Relaxed structures: MgS0.5Se0.25Te0.25/InP on InP(110)

Each layer is strained to the substrate's lattice, and an alloy is one quasirandom cell.

Bulk MgS0.5Se0.25Te0.25, strained in its (110) plane (16 Mg, 8 S, 4 Se and 4 Te atoms), relaxed in r2SCAN+rVV10:
32
Lattice="8.3226 0 0 0 11.77 0 0 0 8.3987" pbc="T T T"
Mg 3.984 11.681 0.942
Mg 0.045 5.875 1.036
S 2.032 10.231 1.043
Mg 0.189 0.088 1.099
S 2.051 4.465 1.056
S 6.287 4.506 1.051
Mg 4.139 5.789 1.136
Te 6.294 10.226 1.072
Mg 6.418 2.991 2.977
Mg 2.079 8.779 3.043
S 0.07 1.544 3.102
Te 4.101 1.538 3.13
Mg 1.91 3.168 3.149
S 0.099 7.274 3.09
S 4.067 7.279 3.102
Mg 6.244 8.449 3.15
Mg 0.109 0.169 5.172
S 2.035 4.487 5.242
Mg 3.969 5.973 5.182
Mg 0.183 6.075 5.249
Se 2.022 10.205 5.23
Te 6.294 10.201 5.25
Te 6.274 4.502 5.256
Mg 4.048 11.746 5.377
Mg 2.077 3.165 7.347
Se 0.078 1.546 7.373
Se 4.092 1.559 7.388
S 0.091 7.265 7.398
Se 4.05 7.267 7.409
Mg 6.304 8.496 7.373
Mg 1.982 8.829 7.423
Mg 6.253 2.951 7.532

A superlattice of the two layers (32 In, 32 Mg, 32 P, 16 S, 8 Se and 8 Te atoms), relaxed in r2SCAN:
128
Lattice="8.3226 0 0 0 11.77 0 0 0 33.4427" pbc="T T T"
Mg 3.968 11.686 0.924
S 6.269 4.455 1.033
Mg 0.205 0.078 1.146
S 2.048 4.443 1.066
Mg 4.141 5.791 1.087
Mg 0.016 5.852 1.062
S 2.042 10.198 1.068
Te 6.283 10.241 1.121
Mg 6.412 2.911 2.939
S 0.083 1.517 3.144
Te 4.083 1.504 3.135
S 0.099 7.23 3.124
S 4.063 7.227 3.103
Mg 6.24 8.378 3.141
Mg 2.081 8.726 3.056
Mg 1.914 3.147 3.168
Mg 0.11 0.122 5.183
Te 6.274 4.449 5.214
Mg 3.97 5.924 5.18
Se 2.026 10.167 5.227
Te 6.29 10.165 5.217
S 2.038 4.447 5.257
Mg 0.184 6.019 5.268
Mg 4.048 11.71 5.373
Mg 2.067 3.108 7.344
Se 0.07 1.497 7.372
Se 4.09 1.515 7.387
S 0.086 7.234 7.396
Se 4.061 7.236 7.388
Mg 6.308 8.472 7.351
Mg 1.989 8.783 7.409
Mg 6.25 2.908 7.496
Mg 3.982 11.641 9.342
S 2.041 4.434 9.43
S 6.28 4.458 9.412
Mg 0.029 5.84 9.425
S 2.036 10.187 9.419
Mg 0.196 0.038 9.49
Mg 4.134 5.741 9.493
Te 6.292 10.186 9.467
Mg 6.417 2.935 11.327
Mg 2.08 8.715 11.397
S 0.081 1.515 11.465
Te 4.095 1.501 11.532
Mg 1.915 3.148 11.522
S 0.093 7.229 11.479
S 4.071 7.226 11.465
Mg 6.242 8.401 11.542
Mg 0.106 0.09 13.484
Mg 3.982 5.929 13.548
Se 2.021 10.147 13.55
S 2.033 4.465 13.608
Te 6.282 4.459 13.597
Te 6.3 10.147 13.646
Mg 0.173 6.047 13.65
Mg 4.05 11.66 13.748
Se 0.057 1.454 15.68
Mg 2.075 3.064 15.657
Se 4.106 7.333 15.721
Se 4.112 1.47 15.762
Mg 6.255 2.879 15.841
S 0.054 7.313 15.78
Mg 1.998 8.825 15.771
Mg 6.317 8.654 15.922
P 2.079 4.408 17.773
P 6.248 4.428 17.807
P 2.077 10.289 17.797
P 6.248 10.292 17.813
In 0.018 5.846 17.928
In 4.148 5.832 17.947
In 0.01 11.722 17.933
In 4.155 11.71 17.96
P 4.168 1.532 19.934
P 8.316 1.531 19.923
In 2.079 2.995 19.888
In 6.244 3.022 19.921
P 4.166 7.42 19.932
P 8.32 7.419 19.923
In 2.08 8.888 19.916
In 6.244 8.907 19.933
In 0.002 0.059 22.014
In 4.16 0.06 22.018
P 2.082 4.458 21.987
P 6.242 4.467 22.02
In 0.003 5.935 22.002
In 4.158 5.939 22.012
P 2.082 10.352 22.01
P 6.242 10.357 22.022
P 0.002 1.528 24.1
P 4.16 1.533 24.094
In 2.08 3.005 24.084
In 6.243 3 24.104
P 0.003 7.405 24.086
P 4.158 7.405 24.098
In 2.08 8.882 24.095
In 6.243 8.872 24.086
In 0.001 0.056 26.186
In 4.16 0.051 26.165
P 2.079 4.466 26.175
P 6.244 4.47 26.188
In 0.003 5.944 26.176
In 4.159 5.941 26.189
P 2.08 10.351 26.183
P 6.243 10.356 26.153
P 4.164 1.518 28.245
In 2.079 2.979 28.248
In 6.243 8.897 28.231
P 8.32 1.509 28.284
In 6.244 2.992 28.266
P 4.164 7.416 28.27
P 8.321 7.417 28.256
In 2.081 8.891 28.275
P 2.083 4.472 30.314
P 6.241 4.471 30.346
In 0.008 5.937 30.335
P 6.239 10.367 30.309
In 0.001 0.074 30.406
In 4.162 0.089 30.353
In 4.155 5.948 30.36
P 2.086 10.366 30.371
In 6.243 8.711 32.225
In 2.073 2.962 32.345
In 2.074 8.754 32.335
In 6.252 2.929 32.366
P 0.019 1.504 32.527
P 4.146 1.518 32.458
P 0.007 7.31 32.458
P 4.151 7.308 32.5
